Relaxed structures from a DFT study of interstitial H in GeO2 (P42/mnm)

They can include metastable forms and reference structures, such as a clean host or a free molecule. Learned potentials proposed many of the starting structures, and made any amorphous part.

A periodic cell (Ge48HO96, charge +1), relaxed in HSE06:
145
Lattice="0 8.8155 8.5845 8.8155 0 -8.5845 0 8.8155 -8.5845" pbc="T T T"
O 7.463 7.466 -14.306
Ge 8.807 8.823 -14.298
O 7.958 5.257 -12.871
O 7.957 9.671 -12.871
Ge 8.805 13.229 -11.452
O 7.45 7.454 -11.447
Ge 4.41 8.812 -11.446
Ge 8.805 8.808 -11.444
O 5.758 10.162 -11.445
O 7.462 11.874 -11.445
O 7.963 5.263 -10.015
Ge 6.609 6.611 -10.015
O 5.257 7.947 -10.015
O 3.557 9.661 -10.015
O 7.959 9.666 -10.015
Ge 6.607 11.02 -10.015
O 5.26 12.372 -10.015
O 7.965 14.082 -10.015
O 7.464 3.064 -8.596
O 5.754 5.718 -8.597
O 3.059 7.455 -8.58
O 7.45 7.454 -8.582
Ge 0.029 8.79 -8.566
Ge 4.41 8.812 -8.583
Ge 8.805 8.808 -8.585
O 1.357 10.156 -8.583
O 5.758 10.162 -8.585
O 7.462 11.874 -8.584
Ge 8.805 13.229 -8.577
O 7.471 16.284 -8.584
Ge 4.352 4.469 -8.524
O 7.971 0.855 -7.157
Ge 6.611 2.207 -7.153
O 5.242 3.557 -7.158
O 7.958 5.257 -7.158
O 5.258 7.949 -7.154
O 3.558 9.667 -7.152
O 7.957 9.671 -7.158
Ge 2.206 11.018 -7.155
Ge 6.61 11.019 -7.155
O 5.261 12.368 -7.162
Ge 6.613 15.429 -7.154
O 3.539 5.283 -7.116
Ge 2.191 6.623 -7.142
Ge 6.611 6.604 -7.148
O 0.856 7.957 -7.139
O 7.962 14.08 -7.149
O 5.759 1.352 -5.725
O 3.056 3.061 -5.718
O 7.459 3.061 -5.727
Ge 4.411 4.402 -5.698
O 1.347 5.762 -5.714
O 5.758 5.753 -5.72
O 3.052 7.476 -5.714
O 7.463 7.466 -5.723
Ge 4.409 8.816 -5.722
Ge 8.807 8.823 -5.731
O 1.353 10.164 -5.721
O 5.759 10.167 -5.72
O 3.056 11.877 -5.726
O 7.459 11.876 -5.718
Ge 4.411 13.218 -5.747
O 5.758 14.568 -5.724
O 3.558 0.851 -4.292
Ge 2.206 2.203 -4.289
Ge 6.61 2.203 -4.29
O 0.852 3.552 -4.287
O 5.261 3.552 -4.283
O 3.556 5.268 -4.282
O 7.963 5.265 -4.296
Ge 2.204 6.62 -4.289
Ge 6.613 6.614 -4.291
O 0.846 7.964 -4.286
O 5.262 7.964 -4.291
O 3.568 9.685 -4.284
O 7.97 9.67 -4.288
Ge 2.203 11.02 -4.297
Ge 6.61 11.022 -4.292
O 0.851 12.368 -4.293
O 5.242 12.373 -4.287
O 3.539 14.098 -4.329
Ge 6.611 15.419 -4.297
O 5.258 16.764 -4.291
O 3.057 3.057 -2.859
Ge 0.014 4.419 -2.859
Ge 4.407 4.412 -2.855
O 1.356 5.765 -2.859
O 5.761 5.763 -2.86
O 3.052 7.487 -2.853
O 7.471 7.469 -2.861
Ge 4.413 8.813 -2.864
O 1.35 10.164 -2.863
O 3.043 11.896 -2.856
Ge 4.352 13.285 -2.921
O 1.359 14.566 -2.864
O 3.059 16.271 -2.865
O 5.79 10.16 -2.845
O 7.464 11.879 -2.849
O 5.754 14.533 -2.848
Ge 2.213 2.199 -1.43
O 0.853 3.55 -1.43
O 3.555 5.27 -1.43
Ge 2.206 6.618 -1.43
Ge 6.616 6.61 -1.43
O 0.844 7.96 -1.43
O 5.259 7.969 -1.43
O 8.02 9.633 -1.43
O 3.603 9.752 -1.43
Ge 6.767 10.928 -1.43
Ge 2.134 11.029 -1.43
H 4.56 11.444 -1.431
O 5.161 12.223 -1.43
O 0.837 12.374 -1.43
O 3.569 14.073 -1.43
Ge 2.196 15.433 -1.43
O 0.865 16.763 -1.43
O 3.057 3.057 -0.001
Ge 0.014 4.419 -0.001
Ge 4.407 4.412 -0.006
O 1.356 5.765 -0.001
O 5.761 5.763 -0.001
O 3.052 7.487 -0.007
Ge 4.413 8.813 0.003
O 1.35 10.164 0.003
O 5.791 10.16 -0.015
O 3.043 11.896 -0.004
O 1.359 14.566 0.004
O 0.852 3.552 1.427
O 3.556 5.268 1.422
Ge 2.204 6.62 1.428
O 0.846 7.964 1.426
O 5.262 7.964 1.431
O 3.568 9.685 1.424
Ge 2.203 11.02 1.437
O 0.851 12.368 1.433
Ge 0.001 4.407 2.858
O 1.347 5.762 2.854
O 3.052 7.476 2.853
Ge 4.409 8.817 2.862
O 1.353 10.163 2.861
Ge 0.001 13.223 2.866
Ge 2.191 6.623 4.282
O 0.856 7.957 4.279
Ge 0.029 8.79 5.705
O 1.357 10.156 5.723

A periodic cell (Ge48HO96, charge +1), relaxed in DD-r2SCAN (24.9% exact exchange):
145
Lattice="0 8.7384 8.5328 8.7384 0 -8.5328 0 8.7384 -8.5328" pbc="T T T"
O 7.401 7.404 -14.22
Ge 8.731 8.746 -14.213
O 7.887 5.215 -12.793
O 7.886 9.589 -12.794
Ge 6.553 10.923 -12.797
O 7.389 7.392 -11.378
Ge 4.372 8.736 -11.377
Ge 8.729 8.732 -11.376
O 5.706 10.07 -11.376
O 7.401 11.773 -11.376
Ge 8.729 13.113 -11.383
O 7.892 5.22 -9.954
Ge 6.553 6.554 -9.954
O 5.214 7.875 -9.954
O 3.523 9.579 -9.954
O 7.888 9.585 -9.954
Ge 6.55 10.924 -9.954
O 5.217 12.262 -9.954
O 7.893 13.962 -9.954
O 7.402 3.041 -8.544
Ge 4.315 4.431 -8.472
O 5.703 5.666 -8.546
O 3.036 7.393 -8.528
O 7.389 7.392 -8.531
Ge 0.029 8.714 -8.515
Ge 4.372 8.736 -8.531
Ge 8.729 8.732 -8.533
O 1.344 10.065 -8.531
O 5.706 10.07 -8.533
O 7.401 11.773 -8.532
Ge 8.729 13.113 -8.526
O 7.409 16.145 -8.532
O 7.898 0.851 -7.114
Ge 6.553 2.188 -7.109
O 5.2 3.524 -7.115
O 3.507 5.239 -7.073
O 7.887 5.215 -7.115
Ge 6.554 6.547 -7.105
Ge 2.172 6.566 -7.099
O 0.851 7.886 -7.097
O 5.216 7.877 -7.111
O 3.525 9.585 -7.109
O 7.886 9.589 -7.114
Ge 2.187 10.922 -7.112
Ge 6.553 10.923 -7.112
O 5.219 12.257 -7.119
O 7.891 13.96 -7.106
Ge 6.556 15.294 -7.111
O 5.707 1.337 -5.69
O 3.033 3.037 -5.684
O 7.397 3.037 -5.692
Ge 4.373 4.364 -5.664
O 1.333 5.709 -5.68
O 5.706 5.7 -5.686
O 3.028 7.414 -5.679
O 7.401 7.404 -5.688
Ge 4.371 8.74 -5.688
Ge 8.731 8.746 -5.696
O 1.34 10.072 -5.687
O 5.707 10.076 -5.685
O 3.033 11.776 -5.692
O 7.397 11.775 -5.684
Ge 4.373 13.103 -5.712
O 5.706 14.438 -5.69
O 3.525 0.847 -4.266
Ge 2.187 2.184 -4.263
O 0.848 3.519 -4.262
O 5.219 3.519 -4.257
O 3.523 5.225 -4.256
O 7.891 5.222 -4.27
Ge 2.185 6.562 -4.263
Ge 6.556 6.556 -4.265
O 0.842 7.892 -4.261
O 5.22 7.892 -4.265
O 3.534 9.603 -4.258
O 7.898 9.59 -4.262
Ge 2.184 10.924 -4.272
Ge 6.553 10.926 -4.266
O 0.847 12.258 -4.267
O 5.2 12.262 -4.261
O 3.507 13.977 -4.303
Ge 6.554 15.285 -4.271
O 5.216 16.615 -4.265
Ge 4.315 13.169 -2.904
O 3.034 3.033 -2.842
Ge 0.014 4.38 -2.842
Ge 4.369 4.373 -2.837
O 1.342 5.712 -2.842
O 5.709 5.71 -2.842
O 3.029 7.424 -2.837
O 7.409 7.406 -2.843
Ge 4.375 8.736 -2.847
O 1.336 10.072 -2.846
O 5.736 10.071 -2.827
O 3.021 11.794 -2.839
O 7.402 11.779 -2.832
O 1.345 14.436 -2.847
O 5.703 14.405 -2.83
O 3.036 16.131 -2.847
Ge 2.194 2.18 -1.422
O 0.848 3.516 -1.422
O 3.522 5.227 -1.422
Ge 2.187 6.561 -1.422
Ge 6.559 6.553 -1.421
O 0.841 7.889 -1.422
O 5.216 7.897 -1.422
O 7.948 9.552 -1.421
O 3.565 9.664 -1.422
Ge 6.705 10.837 -1.422
Ge 2.117 10.93 -1.422
H 4.524 11.345 -1.422
O 5.123 12.117 -1.422
O 0.833 12.263 -1.422
O 3.535 13.952 -1.422
Ge 2.179 15.297 -1.421
O 0.861 16.613 -1.422
O 3.034 3.033 -0.001
Ge 0.014 4.38 -0.001
Ge 4.369 4.373 -0.006
O 1.342 5.712 -0.001
O 5.709 5.71 -0.001
O 3.029 7.424 -0.007
Ge 4.375 8.736 0.004
O 1.336 10.072 0.003
O 5.736 10.071 -0.016
O 3.021 11.794 -0.004
O 1.345 14.436 0.004
O 0.848 3.519 1.419
O 3.523 5.225 1.413
Ge 2.185 6.562 1.42
O 0.842 7.892 1.418
O 5.22 7.892 1.422
O 3.534 9.603 1.415
Ge 2.184 10.924 1.429
O 0.847 12.258 1.424
Ge 0.002 4.369 2.841
O 1.333 5.709 2.837
O 3.028 7.414 2.836
Ge 4.371 8.74 2.845
O 1.34 10.072 2.844
Ge 0.002 13.107 2.848
Ge 2.172 6.566 4.256
O 0.851 7.885 4.254
Ge 0.029 8.714 5.672
O 1.344 10.065 5.688

A periodic cell (Ge48HO96, charge +1), relaxed in r2SCAN:
145
Lattice="0 8.8232 8.6103 8.8232 0 -8.6103 0 8.8232 -8.6103" pbc="T T T"
O 7.472 7.474 -14.349
Ge 8.816 8.831 -14.341
O 7.965 5.264 -12.91
O 7.964 9.681 -12.91
Ge 6.616 11.029 -12.913
O 7.459 7.462 -11.481
Ge 4.414 8.82 -11.481
Ge 8.813 8.816 -11.479
O 5.763 10.17 -11.479
O 7.471 11.886 -11.48
Ge 8.813 13.241 -11.486
O 7.971 5.27 -10.045
Ge 6.616 6.617 -10.045
O 5.263 7.952 -10.045
O 3.559 9.671 -10.045
O 7.966 9.676 -10.045
Ge 6.613 11.03 -10.045
O 5.266 12.382 -10.045
O 7.971 14.097 -10.045
O 7.472 3.07 -8.621
O 5.76 5.721 -8.623
O 3.064 7.463 -8.606
O 7.459 7.462 -8.608
Ge 0.03 8.799 -8.592
Ge 4.414 8.82 -8.609
Ge 8.813 8.816 -8.611
O 1.358 10.164 -8.609
O 5.763 10.17 -8.611
O 7.471 11.886 -8.61
Ge 8.813 13.241 -8.603
O 7.48 16.301 -8.61
Ge 4.356 4.474 -8.549
O 7.977 0.858 -7.178
Ge 6.617 2.209 -7.174
O 5.248 3.559 -7.179
O 7.965 5.264 -7.18
Ge 2.193 6.629 -7.164
Ge 6.618 6.61 -7.169
O 0.858 7.963 -7.161
O 5.265 7.954 -7.176
O 3.56 9.677 -7.174
O 7.964 9.681 -7.179
Ge 2.209 11.028 -7.177
Ge 6.616 11.029 -7.177
O 5.268 12.378 -7.184
O 7.969 14.094 -7.17
Ge 6.62 15.443 -7.176
O 3.543 5.289 -7.137
Ge 4.415 13.23 -5.764
O 5.764 1.352 -5.742
O 3.061 3.066 -5.735
O 7.467 3.065 -5.744
Ge 4.415 4.407 -5.715
O 1.348 5.766 -5.731
O 5.764 5.757 -5.737
O 3.056 7.485 -5.731
O 7.472 7.474 -5.74
Ge 4.413 8.825 -5.74
Ge 8.816 8.831 -5.748
O 1.354 10.171 -5.739
O 5.764 10.175 -5.737
O 3.061 11.889 -5.744
O 7.467 11.888 -5.735
O 5.764 14.58 -5.742
O 3.56 0.854 -4.305
Ge 2.209 2.205 -4.302
O 0.855 3.554 -4.3
O 5.268 3.555 -4.296
O 3.559 5.275 -4.295
O 7.969 5.271 -4.309
Ge 2.206 6.626 -4.301
Ge 6.62 6.62 -4.304
O 0.848 7.969 -4.3
O 5.269 7.97 -4.304
O 3.571 9.696 -4.297
O 7.977 9.681 -4.301
Ge 2.206 11.03 -4.31
Ge 6.617 11.032 -4.305
O 0.853 12.378 -4.306
O 5.248 12.382 -4.3
O 3.543 14.112 -4.342
Ge 6.618 15.433 -4.31
O 5.265 16.778 -4.303
O 3.062 3.061 -2.868
Ge 0.015 4.423 -2.868
Ge 4.411 4.416 -2.863
O 1.357 5.769 -2.867
O 5.766 5.767 -2.868
O 3.056 7.496 -2.862
O 7.48 7.477 -2.869
Ge 4.418 8.821 -2.873
O 1.35 10.171 -2.872
O 5.796 10.168 -2.854
O 3.047 11.908 -2.865
O 7.472 11.893 -2.858
Ge 4.356 13.297 -2.93
O 5.76 14.544 -2.856
O 1.36 14.577 -2.873
O 3.064 16.286 -2.873
Ge 2.215 2.201 -1.434
O 0.856 3.552 -1.434
O 3.558 5.277 -1.434
Ge 2.209 6.625 -1.434
Ge 6.623 6.617 -1.434
O 0.847 7.966 -1.434
O 5.265 7.974 -1.434
O 8.027 9.644 -1.434
O 3.606 9.763 -1.434
Ge 6.773 10.941 -1.434
Ge 2.135 11.038 -1.434
H 4.566 11.452 -1.434
O 5.17 12.232 -1.434
O 0.838 12.384 -1.434
O 3.571 14.087 -1.434
Ge 2.199 15.446 -1.434
O 0.868 16.776 -1.434
O 3.062 3.061 -0.001
Ge 0.015 4.423 -0.001
Ge 4.411 4.416 -0.006
O 1.357 5.769 -0.001
O 5.766 5.767 -0.001
O 3.056 7.496 -0.007
Ge 4.418 8.821 0.004
O 1.35 10.171 0.003
O 5.796 10.168 -0.015
O 3.047 11.908 -0.004
O 1.36 14.577 0.004
O 0.855 3.554 1.431
O 3.559 5.275 1.426
Ge 2.206 6.626 1.433
O 0.848 7.969 1.431
O 5.269 7.97 1.435
O 3.571 9.696 1.428
Ge 2.206 11.03 1.442
O 0.853 12.378 1.438
Ge 0.002 4.411 2.867
O 1.348 5.766 2.862
O 3.056 7.485 2.862
Ge 4.413 8.825 2.871
O 1.354 10.171 2.87
Ge 0.002 13.234 2.875
Ge 2.193 6.629 4.295
O 0.858 7.963 4.292
Ge 0.03 8.799 5.723
O 1.358 10.164 5.74
